Relaxed surfaces of Se2GaSn (P3m1)

Miller indices refer to the conventional cell with roughly a = 3.8 Å, c = 17.0 Å. A slab's termination, or an adsorbate's site, needn't be the most stable one. Unless it was free, the lattice is the bulk crystal's, which may come from another functional.

A (0001) slab (2 Ga, 4 Se and 2 Sn atoms), relaxed in r2SCAN+rVV10 with the first 4 atoms held:
8
Lattice="3.8074 0 0 -1.9037 3.2973 0 0 0 29.1113" pbc="T T F"
Se 0 0 12.207
Ga 0 2.198 13.342
Ga 0 2.198 15.777
Se 0 0 16.911
Se 1.904 1.099 7.136
Sn 0 2.198 8.698
Sn 1.904 1.099 20.414
Se 0 2.198 21.976

A (0001) slab (2 Ga, 4 Se and 2 Sn atoms), relaxed in r2SCAN+rVV10 with the first 3 atoms held:
8
Lattice="3.8074 0 0 -1.9037 3.2973 0 0 0 28.8056" pbc="T T F"
Se 0 0 11.845
Sn 1.904 1.099 15.34
Se 0 2.198 16.905
Se 0 0 7.143
Ga 0 2.198 8.275
Ga 0 2.198 10.709
Se 1.904 1.099 20.111
Sn 0 2.198 21.676
